Relaxed structures: R-3m AgScO2(0001) on 6H SiC(0001)B

4 cells of AgScO2(0001) on 4 of SiC(0001)B, with [11-20] along [11-20]; the film is strained by −3.9% and −3.9% in the plane and +1.8% along its normal. The learned potential PET-MAD placed the film on the substrate, for up to three pairs of terminations. DFT then relaxed up to 6 Å on each side of the interface, with the rest of the substrate held and the rest of the film rigid, and the same atoms of each slab alone.

The strained slab of R-3m AgScO2(0001) alone (12 Ag, 24 O and 12 Sc atoms), relaxed in r2SCAN+rVV10:
48
Lattice="6.1485 0 0 -3.0743 5.3248 0 0 0 32" pbc="T T F"
Ag -0.093 2.217 7.082
Ag 2.981 2.217 7.082
O -1.63 3.215 8.558
O 1.444 3.215 8.558
O -0.093 0.616 8.656
O 2.981 0.616 8.656
Sc -0.093 4.151 9.61
Sc 2.981 4.151 9.61
Sc 1.444 1.456 9.788
Sc 4.518 1.456 9.788
O -0.093 2.404 10.784
O 2.981 2.404 10.784
O -1.63 4.981 10.762
O 1.444 4.981 10.762
Ag -0.093 2.352 12.846
Ag 2.982 2.352 12.846
Ag -1.63 5.014 12.846
Ag 1.445 5.014 12.846
O -0.093 2.353 14.92
O 2.982 2.353 14.92
O -1.63 5.015 14.92
O 1.444 5.015 14.92
Sc -0.093 0.577 15.998
Sc 2.981 0.577 15.998
Sc -1.63 3.239 15.998
Sc 1.444 3.239 15.998
O 1.444 1.464 17.076
O 4.518 1.464 17.076
O -0.093 4.127 17.076
O 2.981 4.127 17.076
Ag 1.445 1.464 19.15
Ag 4.519 1.464 19.15
Ag -0.093 4.127 19.15
Ag 2.982 4.127 19.15
O 1.443 1.499 21.216
O 4.517 1.499 21.216
O -0.094 4.096 21.203
O 2.98 4.096 21.203
Sc -1.632 5.033 22.221
Sc 1.443 5.033 22.221
Sc -0.095 2.341 22.357
Sc 2.979 2.341 22.357
O -0.094 0.562 23.326
O 2.98 0.562 23.326
O -1.632 3.265 23.401
O 1.442 3.265 23.401
Ag -0.094 4.246 24.89
Ag 2.98 4.246 24.89

The interface (12 Ag, 36 C, 24 O, 12 Sc and 36 Si atoms), relaxed in r2SCAN+rVV10:
120
Lattice="6.1485 0 0 -3.0743 5.3248 0 0 0 53.76" pbc="T T F"
Si 1.538 0.93 6.739
Si 0.037 3.525 6.738
Si 3.036 3.524 6.738
C 0.026 1.786 7.024
C 3.053 1.784 7.02
C -1.538 4.434 6.986
C 1.537 4.404 7.023
Si -0.006 1.771 8.906
Si 3.081 1.769 8.904
Si 1.538 4.443 8.905
Si -1.538 4.436 8.997
C 3.078 0 9.539
C 6.144 0.002 9.539
C 4.61 2.658 9.539
C 1.538 2.662 9.558
Si 0 0 11.444
Si 3.074 0 11.444
Si -1.537 2.662 11.444
Si 1.537 2.662 11.444
C 0 1.775 12.075
C 3.074 1.775 12.075
C -1.537 4.437 12.075
C 1.537 4.437 12.075
Si 0 1.775 13.96
Si 3.074 1.775 13.96
Si -1.537 4.437 13.96
Si 1.537 4.437 13.96
C 1.537 0.887 14.586
C 4.611 0.887 14.586
C 0 3.55 14.586
C 3.074 3.55 14.586
Si 1.537 0.887 16.471
Si 4.611 0.887 16.471
Si 0 3.55 16.471
Si 3.074 3.55 16.471
C 0 0 17.096
C 3.074 0 17.096
C -1.537 2.662 17.096
C 1.537 2.662 17.096
Si 0 0 18.987
Si 3.074 0 18.987
Si -1.537 2.662 18.987
Si 1.537 2.662 18.987
C 1.537 0.887 19.618
C 4.611 0.887 19.618
C 0 3.55 19.618
C 3.074 3.55 19.618
Si 1.537 0.887 21.503
Si 4.611 0.887 21.503
Si 0 3.55 21.503
Si 3.074 3.55 21.503
C 0 1.775 22.129
C 3.074 1.775 22.129
C -1.537 4.437 22.129
C 1.537 4.437 22.129
Si 0.006 1.773 24.019
Si 3.066 1.774 24.018
Si 1.533 4.423 24.041
Si -1.541 4.457 24.005
C 3.077 0.011 24.614
C 6.135 0.01 24.619
C -1.537 2.67 24.584
C 1.536 2.63 24.73
Si -1.533 2.754 26.436
Si 3.082 0.005 26.503
Si 6.147 0.002 26.512
Si 1.545 2.614 26.732
C -1.529 4.489 27.029
C 1.54 4.437 27.064
C 3.207 1.763 27.248
C -0.125 1.76 27.259
Si 4.619 1.441 28.572
Ag 1.074 4.34 29.071
Ag -1.972 4.434 29.061
O 4.708 1.648 30.234
O 1.645 1.408 30.798
O 0.157 4.186 30.935
O 3.149 4.209 30.919
Sc 0.13 2.325 31.716
Sc 3.165 2.338 31.696
Sc -1.416 5.029 31.988
Sc 1.661 4.917 32.118
O 3.226 0.663 32.946
O -1.423 3.148 32.888
O 1.655 3.133 32.932
O 0.095 0.656 32.956
Ag 0.121 0.554 35.013
Ag 3.195 0.554 35.013
Ag -1.417 3.217 35.013
Ag 1.658 3.217 35.013
O 0.12 0.555 37.087
O 3.195 0.555 37.087
O -1.417 3.218 37.087
O 1.657 3.218 37.087
Sc 1.657 1.442 38.164
Sc 4.731 1.442 38.164
Sc 0.12 4.104 38.164
Sc 3.194 4.104 38.164
O 0.12 2.329 39.243
O 3.194 2.329 39.243
O -1.417 4.991 39.243
O 1.657 4.991 39.243
Ag 0.121 2.329 41.317
Ag 3.195 2.329 41.317
Ag -1.417 4.992 41.317
Ag 1.658 4.992 41.317
O 0.119 2.298 43.37
O 3.193 2.298 43.37
O -1.419 5.026 43.383
O 1.656 5.026 43.383
Sc -1.419 3.236 44.387
Sc 1.656 3.236 44.387
Sc 0.118 0.543 44.523
Sc 3.192 0.543 44.523
O 0.119 4.089 45.493
O 3.193 4.089 45.493
O 1.655 1.467 45.568
O 4.73 1.467 45.568
Ag 0.119 2.449 47.057
Ag 3.193 2.449 47.057

The interface (12 Ag, 36 C, 24 O, 12 Sc and 36 Si atoms), relaxed in r2SCAN+rVV10:
120
Lattice="6.1485 0 0 -3.0743 5.3248 0 0 0 56" pbc="T T F"
C -1.537 4.437 7.336
Si 4.612 0.888 7.975
Si 1.535 0.819 8.224
Si -0.059 3.586 8.227
Si 3.133 3.585 8.225
C -0.014 1.767 8.684
C 3.088 1.767 8.681
C 1.537 4.454 8.684
C -1.537 4.438 9.041
Si -0.007 1.772 10.656
Si 3.079 1.77 10.654
Si 1.537 4.445 10.655
Si -1.538 4.436 10.823
C 3.091 0.009 11.307
C 6.13 0.011 11.307
C 4.609 2.641 11.308
C 1.536 2.662 11.258
Si 0 0 13.201
Si 3.074 0 13.201
Si -1.537 2.662 13.201
Si 1.537 2.662 13.201
C 0 1.775 13.832
C 3.074 1.775 13.832
C -1.537 4.437 13.832
C 1.537 4.437 13.832
Si 0 1.775 15.717
Si 3.074 1.775 15.717
Si -1.537 4.437 15.717
Si 1.537 4.437 15.717
C 1.537 0.887 16.343
C 4.611 0.887 16.343
C 0 3.55 16.343
C 3.074 3.55 16.343
Si 1.537 0.887 18.229
Si 4.611 0.887 18.229
Si 0 3.55 18.229
Si 3.074 3.55 18.229
C 0 0 18.853
C 3.074 0 18.853
C -1.537 2.662 18.853
C 1.537 2.662 18.853
Si 0 0 20.744
Si 3.074 0 20.744
Si -1.537 2.662 20.744
Si 1.537 2.662 20.744
C 1.537 0.887 21.375
C 4.611 0.887 21.375
C 0 3.55 21.375
C 3.074 3.55 21.375
Si 1.537 0.887 23.26
Si 4.611 0.887 23.26
Si 0 3.55 23.26
Si 3.074 3.55 23.26
C 0.003 1.772 23.883
C 3.068 1.773 23.874
C -1.54 4.442 23.872
C 1.539 4.434 23.882
Si -0.013 1.772 25.788
Si 3.071 1.775 25.77
Si -1.545 4.427 25.766
Si 1.538 4.426 25.782
C 4.596 2.663 26.339
C 1.531 2.657 26.423
C 0.006 5.312 26.37
C 3.065 5.313 26.409
Si 4.585 2.664 28.23
Si 0.027 0.015 28.339
Si 2.986 0.031 28.255
Si 1.515 2.61 28.367
C 3.09 1.769 28.847
C -1.543 4.407 28.837
C -0.08 1.785 28.854
Ag 3.987 1.341 30.736
Ag -0.674 4.043 30.749
O 2.153 0.702 32.343
O 3.687 3.354 32.329
O 5.109 0.75 32.412
O 0.5 3.428 32.412
Sc 2.085 2.506 33.319
Sc -2.521 5.165 33.319
Sc -0.986 2.502 33.565
Sc 0.549 5.164 33.579
O 0.589 1.591 34.509
O 2.13 4.258 34.514
O 3.577 1.648 34.556
O -1.04 4.302 34.555
Ag 0.546 1.613 36.596
Ag 3.621 1.613 36.596
Ag -0.991 4.276 36.596
Ag 2.084 4.276 36.596
O 0.545 1.614 38.669
O 3.62 1.614 38.669
O -0.992 4.276 38.669
O 2.082 4.276 38.669
Sc 2.083 0.726 39.747
Sc 5.157 0.726 39.747
Sc 0.546 3.388 39.747
Sc 3.62 3.388 39.747
O -0.991 2.5 40.826
O 2.083 2.5 40.826
O -2.528 5.163 40.826
O 0.546 5.163 40.826
Ag -0.991 2.501 42.899
Ag 2.084 2.501 42.899
Ag -2.528 5.163 42.899
Ag 0.546 5.163 42.899
O -1.021 2.516 44.966
O 2.109 2.484 44.952
O -2.502 5.146 44.952
O 0.516 5.179 44.966
Sc 0.529 1.621 45.97
Sc 2.066 4.284 45.97
Sc 3.629 1.606 46.106
Sc -0.982 4.268 46.106
O 5.17 0.717 47.075
O 0.558 3.379 47.075
O 2.061 0.737 47.151
O 3.598 3.399 47.151
Ag 1.979 2.559 48.639
Ag -2.632 5.221 48.639
